Relaxed point defects in AuAlTe2 (I-42d)

Each is one defect in a periodic cell, named by the atoms that it adds and removes. Nearby atoms may have rearranged, and its site needn't be the most stable one. Unless it was free, the lattice is the bulk crystal's, which may come from another functional.

One interstitial H atom (Al12Au12HTe24, charge +1), loosely relaxed in r2SCAN+rVV10:
49
Lattice="3.1158 -9.3474 -6.093 3.1158 9.3474 -6.093 9.3474 -3.1158 6.093" pbc="T T T"
Au 6.292 -3.131 -9.134
Al 9.434 -0.073 -9.066
Au 5.885 3.446 -8.748
Te 4.699 -4.753 -7.639
Te 7.835 -1.522 -7.592
Te 4.673 1.37 -7.61
Al 6.34 -6.17 -6.18
Au 3.237 -3.098 -6.07
Au 15.496 -3.133 -6.103
Al 6.297 -0.031 -6.077
Au 3.211 3.125 -6.132
Au 9.413 -3.137 -6.035
Te 4.916 -7.935 -4.718
Te 7.749 -4.687 -4.551
Te 13.965 -4.725 -4.566
Te 11.013 -1.536 -4.561
Te 7.75 1.557 -4.583
Te 4.788 4.675 -4.579
Te 4.771 -1.512 -4.534
H 4.026 -6.803 -3.629
Al 12.455 -3.162 -3.101
Al 6.252 -3.107 -3.08
Al 6.276 3.118 -3.067
Au 9.426 -6.237 -3.049
Au 3.084 0.049 -3.009
Au 9.36 0.019 -3.028
Au 9.334 6.237 -3.036
Te 10.934 -10.815 -1.565
Te 7.845 -7.862 -1.536
Te 4.765 -4.577 -1.458
Te 10.957 -4.619 -1.515
Te 7.817 -1.65 -1.548
Te 1.562 -1.627 -1.524
Te 4.742 1.62 -1.536
Te 10.96 1.625 -1.547
Te 7.814 4.591 -1.526
Al 9.377 -9.37 -0.02
Al 3.125 -3.098 -0.003
Al 9.39 -3.115 -0.034
Au 6.311 -0.02 0.01
Al 9.387 3.095 -0.043
Au 6.34 -6.275 0.058
Te 10.825 -7.726 1.461
Te 7.89 -4.622 1.521
Te 4.628 -1.552 1.501
Te 10.876 -1.543 1.47
Te 7.912 1.561 1.503
Al 9.346 -6.199 3.024
Al 9.395 -0.008 3.002

One interstitial H atom (Al12Au12HTe24, charge -1), loosely relaxed in r2SCAN+rVV10:
49
Lattice="3.1158 -9.3474 -6.093 3.1158 9.3474 -6.093 9.3474 -3.1158 6.093" pbc="T T T"
Au 6.304 -3.02 -9.018
Te 4.794 1.405 -7.697
Te 4.667 -4.679 -7.604
Te 7.946 -1.511 -7.516
Al 6.2 -6.225 -6.132
Au 9.606 -3.307 -6.148
Al 6.288 -0.041 -6.099
Au 3.306 2.997 -6.129
Al 6.179 6.217 -6.089
Au 3.096 -3.092 -6.026
Au 9.31 3.18 -5.97
Te 7.646 -4.584 -4.652
Te 4.762 -7.831 -4.623
Te 14.006 -4.68 -4.558
Te 11.045 -1.576 -4.601
Te 4.713 -1.489 -4.553
Te 7.698 1.543 -4.532
Te 4.745 4.666 -4.519
Al 6.244 -9.348 -3.054
Au 3.186 -6.206 -3.113
Al 6.18 -3.089 -3.068
Al 12.496 -3.148 -3.075
Au 9.393 -0.025 -3.069
Au 3.016 0.013 -2.981
Al 6.306 3.176 -2.989
Au 9.074 -6.064 -2.915
Au 9.392 6.271 -2.793
Te 11.061 -10.603 -1.719
Te 7.768 -1.628 -1.554
Te 4.653 1.675 -1.563
Te 4.667 -4.584 -1.515
Te 10.9 -4.592 -1.543
Te 1.485 -1.633 -1.488
Te 11.022 1.528 -1.547
Te 7.716 -7.872 -1.449
Te 8.042 4.37 -1.431
Au 12.282 -12.329 -0.083
Al 9.411 -9.403 -0.102
Al 9.336 -3.113 -0.038
Au 6.06 -0.134 -0.048
Al 9.579 2.664 0.382
Te 10.845 -1.556 1.437
Te 10.811 -7.813 1.503
Te 7.464 1.622 1.525
H 10.402 1.551 1.479
Te 7.872 -4.613 1.555
Te 4.569 -1.666 1.591
Al 9.564 0.471 2.556
Al 9.339 -6.242 3.018

One interstitial H atom (Al24Au24HTe48, atomic moments summing to 0.5 μB), relaxed in r2SCAN+rVV10:
97
Lattice="-9.3474 -9.3474 -6.093 9.3474 -9.3474 -6.093 6.2316 -6.2316 12.1861" pbc="T T T"
H 0.792 -16.193 -9.854
Au -0.324 -15.334 -8.949
Te 1.583 -20.155 -7.623
Te -4.687 -13.925 -7.638
Te 1.554 -13.912 -7.576
Au 3.111 -21.796 -6.078
Al 0.009 -18.695 -6.096
Au 3.101 -15.594 -6.091
Au -3.15 -15.523 -6.07
Al -6.226 -12.455 -6.093
Al 6.219 -12.47 -6.097
Al 0.013 -12.424 -6.079
Au -3.127 -9.366 -6.087
Au 3.116 -9.351 -6.085
Te -7.449 -8.144 -4.917
Te 4.751 -20.228 -4.57
Te 1.471 -17.142 -4.569
Te -1.44 -14.032 -4.58
Te 4.736 -14.021 -4.577
Te -4.671 -10.991 -4.554
Te -1.494 -7.783 -4.575
Te 4.745 -7.781 -4.568
Te 1.467 -10.867 -4.544
Te 7.676 -10.947 -4.521
Au 3.098 -12.46 -3.052
Al -6.133 -9.411 -3.057
Au 3.102 -18.686 -3.042
Al 0.002 -15.586 -3.039
Al 6.219 -15.568 -3.049
Au -3.049 -12.525 -3.003
Au 9.384 -12.468 -3.018
Al -0.009 -9.309 -3.029
Al 6.201 -9.343 -3.038
Au -3.095 -6.22 -3.039
Au 3.102 -6.214 -3.047
Te 4.632 -23.242 -1.548
Te 4.663 -17.05 -1.529
Te -1.574 -17.044 -1.523
Te 1.55 -14.094 -1.529
Te 7.792 -14.102 -1.532
Te -1.543 -10.813 -1.508
Te 4.649 -10.826 -1.526
Te -4.666 -7.86 -1.529
Te 7.719 -7.904 -1.459
Te 1.554 -7.842 -1.509
Te -1.552 -4.59 -1.514
Au -0.005 -18.687 -0.007
Au 6.275 -18.665 -0.029
Al 3.109 -15.565 -0.004
Al 9.35 -15.579 -0.006
Au 0.005 -12.47 0.017
Au 6.25 -12.439 -0.021
Al -3.109 -9.336 0.001
Al 3.106 -9.334 0.004
Au -0.006 -6.223 0.028
Te 4.494 -20.124 1.459
Te 1.578 -17.072 1.516
Te 7.873 -17.124 1.531
Te -1.665 -14.002 1.525
Te 4.616 -14.012 1.491
Te 10.819 -14.019 1.516
Te 1.64 -10.897 1.527
Te 7.871 -10.9 1.515
Te -1.642 -7.786 1.537
Te 4.584 -7.775 1.528
Te 1.65 -4.667 1.524
Al 3.055 -18.62 3.036
Au 6.218 -15.571 3.047
Au 12.454 -15.586 3.037
Al 3.156 -12.452 3.013
Al 9.329 -12.471 3.036
Al -3.121 -12.435 3.042
Au 6.234 -9.337 3.039
Al 9.334 -18.687 3.056
Au -0.031 -15.525 3.077
Au -0.004 -9.345 3.063
Al 3.116 -6.223 3.059
Te 1.623 -13.936 4.535
Te 4.674 -17.211 4.56
Te 10.903 -17.21 4.571
Te 7.787 -13.951 4.566
Te -1.545 -10.997 4.582
Te 4.683 -10.974 4.561
Te 10.878 -10.983 4.554
Te 1.567 -7.71 4.576
Te 4.67 -4.75 4.592
Au 15.359 -15.698 5.974
Al 0.077 -12.466 6.052
Al 6.223 -12.473 6.079
Al 12.424 -12.439 6.098
Au 3.108 -9.365 6.102
Al 6.216 -6.235 6.106
Te 1.47 -10.904 7.639
Te 7.701 -10.913 7.591
Te 4.747 -7.802 7.621
Al 6.234 -9.368 9.125
Te 7.784 -7.884 10.635
